Relaxed structures from a DFT study of pyridine adsorbed on Ru(0001), with a full layer of H in fcc hollows

They can include metastable forms and reference structures, such as a clean host or a free molecule. Learned potentials proposed many of the starting structures, and made any amorphous part.

A slab (C5H21NRu64), relaxed in r2SCAN+rVV10 with the first 32 atoms held:
91
Lattice="10.788 0 0 -5.394 9.3427 0 0 0 28" pbc="T T F"
Ru 0 1.557 5
Ru 2.697 1.557 5
Ru 5.394 1.557 5
Ru 8.091 1.557 5
Ru -1.349 3.893 5
Ru 1.349 3.893 5
Ru 4.045 3.893 5
Ru 6.743 3.893 5
Ru -2.697 6.229 5
Ru 0 6.229 5
Ru 2.697 6.229 5
Ru 5.394 6.229 5
Ru -4.045 8.564 5
Ru -1.349 8.564 5
Ru 1.349 8.564 5
Ru 4.045 8.564 5
Ru 1.349 0.779 7.126
Ru 4.045 0.779 7.126
Ru 6.743 0.779 7.126
Ru 9.44 0.779 7.126
Ru 0 3.114 7.126
Ru 2.697 3.114 7.126
Ru 5.394 3.114 7.126
Ru 8.091 3.114 7.126
Ru -1.349 5.45 7.126
Ru 1.349 5.45 7.126
Ru 4.045 5.45 7.126
Ru 6.743 5.45 7.126
Ru -2.697 7.786 7.126
Ru 0 7.786 7.126
Ru 2.697 7.786 7.126
Ru 5.394 7.786 7.126
Ru 0.005 1.554 9.233
Ru 2.702 1.554 9.235
Ru 5.399 1.555 9.231
Ru 8.096 1.555 9.232
Ru -1.344 3.889 9.232
Ru 1.353 3.89 9.232
Ru 4.051 3.89 9.231
Ru 6.748 3.889 9.231
Ru -2.692 6.225 9.231
Ru 0.005 6.225 9.231
Ru 2.702 6.226 9.232
Ru 5.399 6.225 9.231
Ru -4.04 8.562 9.235
Ru -1.344 8.562 9.234
Ru 1.354 8.562 9.232
Ru 4.05 8.562 9.232
Ru 1.354 0.776 11.337
Ru 4.053 0.774 11.336
Ru 6.749 0.774 11.337
Ru 9.448 0.775 11.338
Ru 0.008 3.109 11.338
Ru 2.703 3.11 11.338
Ru 5.401 3.11 11.337
Ru 8.1 3.109 11.338
Ru -1.341 5.446 11.337
Ru 1.355 5.445 11.337
Ru 4.053 5.446 11.337
Ru 6.75 5.446 11.337
Ru -2.69 7.781 11.336
Ru 0.008 7.781 11.336
Ru 2.704 7.782 11.337
Ru 5.4 7.782 11.337
H -1.337 2.329 12.376
H 1.359 2.345 12.371
H 4.057 2.341 12.368
H 6.75 2.328 12.375
H -2.687 4.669 12.375
H 0.008 4.667 12.373
H 2.707 4.665 12.374
H 5.407 4.664 12.374
H -1.329 6.995 12.368
H 1.358 7.002 12.374
H 4.056 7.002 12.374
H 6.743 6.994 12.367
H -2.68 9.332 12.355
H 0.02 9.331 12.369
H 2.705 9.338 12.373
H 5.391 9.33 12.37
N 1.594 0.661 14.957
C 2.791 1.248 15.012
H 2.794 2.333 14.956
H 5.976 8.212 14.954
C -3.828 8.671 15.011
C 3.988 0.548 15.119
H 4.931 1.082 15.148
H -2.777 6.8 15.144
C -2.69 7.879 15.117
H -0.54 7.922 15.242
C -1.452 8.504 15.173

A slab (C5H21NRu64), relaxed in r2SCAN+rVV10 with the first 32 atoms held:
91
Lattice="10.788 0 0 -5.394 9.3427 0 0 0 28" pbc="T T F"
Ru 0 1.557 5
Ru 2.697 1.557 5
Ru 5.394 1.557 5
Ru 8.091 1.557 5
Ru -1.349 3.893 5
Ru 1.349 3.893 5
Ru 4.045 3.893 5
Ru 6.743 3.893 5
Ru -2.697 6.229 5
Ru 0 6.229 5
Ru 2.697 6.229 5
Ru 5.394 6.229 5
Ru -4.045 8.564 5
Ru -1.349 8.564 5
Ru 1.349 8.564 5
Ru 4.045 8.564 5
Ru 1.349 0.779 7.126
Ru 4.045 0.779 7.126
Ru 6.743 0.779 7.126
Ru 9.44 0.779 7.126
Ru 0 3.114 7.126
Ru 2.697 3.114 7.126
Ru 5.394 3.114 7.126
Ru 8.091 3.114 7.126
Ru -1.349 5.45 7.126
Ru 1.349 5.45 7.126
Ru 4.045 5.45 7.126
Ru 6.743 5.45 7.126
Ru -2.697 7.786 7.126
Ru 0 7.786 7.126
Ru 2.697 7.786 7.126
Ru 5.394 7.786 7.126
Ru 0.005 1.554 9.232
Ru 2.702 1.555 9.233
Ru 5.399 1.554 9.232
Ru 8.096 1.555 9.234
Ru -1.343 3.891 9.232
Ru 1.354 3.89 9.232
Ru 4.05 3.89 9.233
Ru 6.747 3.89 9.232
Ru -2.692 6.227 9.231
Ru 0.005 6.226 9.231
Ru 2.702 6.226 9.235
Ru 5.399 6.226 9.231
Ru -4.04 8.562 9.231
Ru -1.344 8.561 9.231
Ru 1.354 8.561 9.233
Ru 4.05 8.561 9.233
Ru 1.356 0.775 11.338
Ru 4.053 0.775 11.338
Ru 6.751 0.773 11.337
Ru 9.447 0.774 11.338
Ru 0.007 3.11 11.336
Ru 2.705 3.109 11.335
Ru 5.402 3.11 11.336
Ru 8.098 3.11 11.338
Ru -1.34 5.445 11.338
Ru 1.356 5.447 11.336
Ru 4.053 5.446 11.336
Ru 6.749 5.446 11.337
Ru -2.689 7.782 11.337
Ru 0.009 7.78 11.338
Ru 2.705 7.783 11.338
Ru 5.4 7.78 11.338
H 8.101 0 12.375
H -1.337 2.331 12.374
H 1.352 2.327 12.371
H 4.062 2.327 12.371
H 6.752 2.331 12.374
H -2.687 4.669 12.374
H -0.001 4.662 12.367
H 2.707 4.669 12.357
H 5.414 4.662 12.367
H -4.038 6.999 12.374
H -1.336 7 12.375
H 1.351 7.008 12.368
H 4.062 7.008 12.367
H -5.383 9.334 12.374
H -2.687 9.339 12.374
H 0.009 9.334 12.374
C 1.578 5.492 15.03
C 3.855 5.516 15.04
H 0.655 6.065 14.977
H 4.766 6.108 14.997
N 2.71 6.198 14.988
H 0.586 3.587 15.145
C 1.538 4.105 15.126
C 3.924 4.13 15.136
H 2.75 2.327 15.242
C 2.738 3.409 15.18
H 4.886 3.633 15.163

A slab (C5H21NRu64), relaxed in r2SCAN+rVV10 with the first 32 atoms held:
91
Lattice="10.788 0 0 -5.394 9.3427 0 0 0 28" pbc="T T F"
Ru 0 1.557 5
Ru 2.697 1.557 5
Ru 5.394 1.557 5
Ru 8.091 1.557 5
Ru -1.349 3.893 5
Ru 1.349 3.893 5
Ru 4.045 3.893 5
Ru 6.743 3.893 5
Ru -2.697 6.229 5
Ru 0 6.229 5
Ru 2.697 6.229 5
Ru 5.394 6.229 5
Ru -4.045 8.564 5
Ru -1.349 8.564 5
Ru 1.349 8.564 5
Ru 4.045 8.564 5
Ru 1.349 0.779 7.126
Ru 4.045 0.779 7.126
Ru 6.743 0.779 7.126
Ru 9.44 0.779 7.126
Ru 0 3.114 7.126
Ru 2.697 3.114 7.126
Ru 5.394 3.114 7.126
Ru 8.091 3.114 7.126
Ru -1.349 5.45 7.126
Ru 1.349 5.45 7.126
Ru 4.045 5.45 7.126
Ru 6.743 5.45 7.126
Ru -2.697 7.786 7.126
Ru 0 7.786 7.126
Ru 2.697 7.786 7.126
Ru 5.394 7.786 7.126
Ru 0.005 1.554 9.232
Ru 2.702 1.554 9.232
Ru 5.399 1.554 9.233
Ru 8.096 1.554 9.232
Ru -1.343 3.89 9.234
Ru 1.353 3.89 9.235
Ru 4.051 3.89 9.231
Ru 6.747 3.89 9.232
Ru -2.692 6.226 9.231
Ru 0.005 6.225 9.234
Ru 2.702 6.226 9.231
Ru 5.399 6.226 9.231
Ru -4.041 8.561 9.232
Ru -1.344 8.561 9.232
Ru 1.354 8.561 9.232
Ru 4.051 8.561 9.232
Ru 1.356 0.775 11.337
Ru 4.053 0.774 11.337
Ru 6.751 0.774 11.337
Ru 9.448 0.775 11.337
Ru 0.008 3.107 11.336
Ru 2.704 3.108 11.337
Ru 5.402 3.11 11.337
Ru 8.099 3.108 11.338
Ru -1.34 5.445 11.336
Ru 1.356 5.445 11.336
Ru 4.052 5.445 11.338
Ru 6.751 5.445 11.338
Ru -2.689 7.78 11.338
Ru 0.008 7.782 11.337
Ru 2.704 7.78 11.338
Ru 5.402 7.782 11.338
H 1.37 2.322 12.368
H 4.055 2.329 12.375
H 6.754 2.33 12.374
H 9.437 2.322 12.368
H 0.01 4.671 12.355
H 2.717 4.661 12.367
H 5.404 4.668 12.374
H 8.091 4.661 12.368
H -4.033 7 12.375
H -1.338 7.011 12.37
H 1.359 7.012 12.37
H 4.053 6.999 12.375
H -5.384 9.339 12.375
H -2.687 9.334 12.373
H 0.01 9.335 12.374
H 2.708 9.334 12.373
N 0.052 3.216 14.959
H 2.107 3.33 14.953
H 8.785 3.324 14.963
C -1.088 3.908 15.018
C 1.19 3.911 15.012
C -1.144 5.293 15.128
C 1.243 5.296 15.121
H 2.199 5.805 15.147
H -2.102 5.799 15.16
C 0.048 6.002 15.179
H 0.047 7.083 15.249

A slab (C5H21NRu64), relaxed in r2SCAN+rVV10 with the first 32 atoms held:
91
Lattice="10.788 0 0 -5.394 9.3427 0 0 0 28" pbc="T T F"
Ru 0 1.557 5
Ru 2.697 1.557 5
Ru 5.394 1.557 5
Ru 8.091 1.557 5
Ru -1.349 3.893 5
Ru 1.349 3.893 5
Ru 4.045 3.893 5
Ru 6.743 3.893 5
Ru -2.697 6.229 5
Ru 0 6.229 5
Ru 2.697 6.229 5
Ru 5.394 6.229 5
Ru -4.045 8.564 5
Ru -1.349 8.564 5
Ru 1.349 8.564 5
Ru 4.045 8.564 5
Ru 1.349 0.779 7.126
Ru 4.045 0.779 7.126
Ru 6.743 0.779 7.126
Ru 9.44 0.779 7.126
Ru 0 3.114 7.126
Ru 2.697 3.114 7.126
Ru 5.394 3.114 7.126
Ru 8.091 3.114 7.126
Ru -1.349 5.45 7.126
Ru 1.349 5.45 7.126
Ru 4.045 5.45 7.126
Ru 6.743 5.45 7.126
Ru -2.697 7.786 7.126
Ru 0 7.786 7.126
Ru 2.697 7.786 7.126
Ru 5.394 7.786 7.126
Ru 2.696 1.55 9.25
Ru 5.397 1.556 9.225
Ru 8.097 1.556 9.224
Ru -1.344 3.888 9.225
Ru 1.354 3.889 9.231
Ru 4.051 3.889 9.224
Ru 6.747 3.89 9.236
Ru -2.695 6.227 9.225
Ru 0.005 6.225 9.229
Ru 2.703 6.225 9.23
Ru 5.401 6.226 9.223
Ru -4.04 8.569 9.249
Ru -1.345 8.562 9.232
Ru 1.354 8.562 9.229
Ru 4.051 8.562 9.231
Ru 0.012 1.551 9.25
Ru 4.061 0.771 11.335
Ru 6.749 0.777 11.329
Ru 9.433 0.778 11.333
Ru -0.002 3.12 11.334
Ru 2.709 3.119 11.332
Ru 5.401 3.111 11.332
Ru 8.1 3.109 11.333
Ru -1.344 5.445 11.329
Ru 1.355 5.449 11.334
Ru 4.053 5.445 11.334
Ru 6.749 5.446 11.332
Ru -2.683 7.776 11.335
Ru 0.009 7.78 11.332
Ru 2.701 7.78 11.334
Ru 5.396 7.771 11.331
Ru 1.359 0.772 11.426
H 1.351 2.46 12.327
H 5.288 9.28 12.321
H -1.321 2.32 12.383
H 4.038 2.318 12.37
H 6.752 2.334 12.37
H -2.691 4.664 12.369
H 0.003 4.673 12.371
H 2.713 4.672 12.373
H 5.407 4.664 12.371
H -4.034 7.024 12.372
H -1.335 6.994 12.371
H 1.357 7.002 12.372
H 4.053 6.993 12.372
H -2.566 9.268 12.355
H 0.018 9.338 12.371
H 2.697 9.339 12.371
N 1.387 0.745 14.08
H 2.473 2.492 14.175
H 5.715 8.327 14.17
C 2.029 1.694 14.763
C -4.564 9.084 14.759
C 2.137 1.68 16.145
C -4.506 8.99 16.142
H 2.67 2.476 16.649
H 5.812 8.154 16.642
C 1.555 0.637 16.85
H 1.62 0.595 17.931

A slab (C5H21NRu64), relaxed in rev-vdW-DF2 with the first 32 atoms held:
91
Lattice="10.8452 0 0 -5.4226 9.3922 0 0 0 28.1484" pbc="T T F"
Ru 0 1.565 5.027
Ru 2.711 1.565 5.027
Ru 5.423 1.565 5.027
Ru 8.134 1.565 5.027
Ru -1.356 3.914 5.027
Ru 1.356 3.914 5.027
Ru 4.066 3.914 5.027
Ru 6.779 3.914 5.027
Ru -2.711 6.262 5.027
Ru 0 6.262 5.027
Ru 2.711 6.262 5.027
Ru 5.423 6.262 5.027
Ru -4.066 8.609 5.027
Ru -1.356 8.609 5.027
Ru 1.356 8.609 5.027
Ru 4.066 8.609 5.027
Ru 1.356 0.783 7.164
Ru 4.066 0.783 7.164
Ru 6.779 0.783 7.164
Ru 9.49 0.783 7.164
Ru 0 3.131 7.164
Ru 2.711 3.131 7.164
Ru 5.423 3.131 7.164
Ru 8.134 3.131 7.164
Ru -1.356 5.479 7.164
Ru 1.356 5.479 7.164
Ru 4.066 5.479 7.164
Ru 6.779 5.479 7.164
Ru -2.711 7.827 7.164
Ru 0 7.827 7.164
Ru 2.711 7.827 7.164
Ru 5.423 7.827 7.164
Ru 0.006 1.563 9.282
Ru 2.716 1.563 9.282
Ru 5.429 1.563 9.279
Ru 8.139 1.563 9.28
Ru -1.351 3.91 9.28
Ru 1.361 3.911 9.28
Ru 4.072 3.911 9.28
Ru 6.784 3.911 9.28
Ru -2.706 6.258 9.279
Ru 0.005 6.258 9.28
Ru 2.717 6.259 9.281
Ru 5.428 6.258 9.28
Ru -4.062 8.607 9.282
Ru -1.351 8.607 9.281
Ru 1.361 8.607 9.28
Ru 4.072 8.607 9.281
Ru 1.361 0.78 11.395
Ru 4.074 0.779 11.393
Ru 6.785 0.779 11.396
Ru 9.498 0.779 11.397
Ru 0.008 3.126 11.397
Ru 2.717 3.127 11.396
Ru 5.43 3.127 11.396
Ru 8.142 3.126 11.397
Ru -1.349 5.476 11.396
Ru 1.362 5.475 11.396
Ru 4.074 5.475 11.396
Ru 6.786 5.475 11.396
Ru -2.704 7.824 11.394
Ru 0.008 7.823 11.394
Ru 2.718 7.824 11.396
Ru 5.43 7.825 11.396
H -1.344 2.343 12.443
H 6.784 2.341 12.442
H 1.365 2.352 12.44
H 4.077 2.352 12.435
H -2.701 4.694 12.442
H 0.008 4.692 12.441
H 2.72 4.69 12.442
H 5.434 4.689 12.441
H -4.063 7.037 12.437
H -1.34 7.035 12.436
H 1.364 7.04 12.442
H 4.077 7.04 12.441
H -2.693 9.383 12.426
H 0.016 9.384 12.435
H 2.718 9.388 12.441
H 5.425 9.381 12.443
N 1.761 0.489 15.094
C 2.847 1.273 15.138
H 2.666 2.351 15.071
H -4.363 7.933 15.113
C 4.15 0.783 15.246
C -3.464 8.557 15.16
H 4.995 1.475 15.265
H -2.107 6.882 15.312
C -2.203 7.968 15.271
C -1.083 8.796 15.315
H -0.078 8.375 15.387

A slab (C5H21NRu64), relaxed in vdW-DF2 with the first 32 atoms held:
91
Lattice="11.1785 0 0 -5.5893 9.6809 0 0 0 29.0136" pbc="T T F"
Ru 0 1.613 5.181
Ru 2.795 1.613 5.181
Ru 5.589 1.613 5.181
Ru 8.384 1.613 5.181
Ru -1.398 4.034 5.181
Ru 1.398 4.034 5.181
Ru 4.191 4.034 5.181
Ru 6.987 4.034 5.181
Ru -2.795 6.455 5.181
Ru 0 6.455 5.181
Ru 2.795 6.455 5.181
Ru 5.589 6.455 5.181
Ru -4.191 8.874 5.181
Ru -1.398 8.874 5.181
Ru 1.398 8.874 5.181
Ru 4.191 8.874 5.181
Ru 1.398 0.807 7.384
Ru 4.191 0.807 7.384
Ru 6.987 0.807 7.384
Ru 9.782 0.807 7.384
Ru 0 3.227 7.384
Ru 2.795 3.227 7.384
Ru 5.589 3.227 7.384
Ru 8.384 3.227 7.384
Ru -1.398 5.647 7.384
Ru 1.398 5.647 7.384
Ru 4.191 5.647 7.384
Ru 6.987 5.647 7.384
Ru -2.795 8.068 7.384
Ru 0 8.068 7.384
Ru 2.795 8.068 7.384
Ru 5.589 8.068 7.384
Ru 0.005 1.611 9.566
Ru 2.8 1.611 9.566
Ru 5.596 1.611 9.565
Ru 8.39 1.611 9.566
Ru -1.392 4.03 9.566
Ru 1.403 4.031 9.566
Ru 4.198 4.031 9.566
Ru 6.993 4.03 9.566
Ru -2.789 6.45 9.565
Ru 0.006 6.451 9.565
Ru 2.8 6.451 9.567
Ru 5.595 6.451 9.566
Ru -4.187 8.871 9.566
Ru -1.392 8.871 9.566
Ru 1.403 8.872 9.566
Ru 4.197 8.872 9.567
Ru 1.402 0.803 11.743
Ru 4.199 0.804 11.743
Ru 6.993 0.803 11.748
Ru 9.791 0.802 11.749
Ru 0.007 3.222 11.748
Ru 2.801 3.224 11.746
Ru 5.595 3.223 11.748
Ru 8.391 3.223 11.748
Ru -1.391 5.645 11.747
Ru 1.404 5.644 11.747
Ru 4.199 5.644 11.747
Ru 6.993 5.645 11.748
Ru -2.788 8.063 11.743
Ru 0.008 8.064 11.746
Ru 2.802 8.064 11.747
Ru 5.595 8.065 11.747
H -1.388 2.417 12.771
H 1.403 2.422 12.768
H 4.198 2.421 12.768
H 6.991 2.415 12.771
H -2.788 4.84 12.771
H 0.005 4.837 12.77
H 2.801 4.836 12.77
H 5.597 4.837 12.77
H -4.188 7.254 12.766
H -1.386 7.254 12.765
H 1.402 7.257 12.771
H 4.198 7.257 12.77
H -5.586 9.676 12.77
H -2.787 9.675 12.752
H 0.01 9.675 12.768
H 2.8 9.678 12.77
H -3.875 7.44 15.643
N -4.125 9.495 15.648
C 2.091 1.005 15.692
H 1.452 1.883 15.653
C -3.353 8.391 15.686
C 3.481 1.145 15.774
H 3.929 2.131 15.797
H -1.387 7.506 15.789
C -1.956 8.428 15.769
C -1.32 9.672 15.813
H 5.349 0.06 15.867
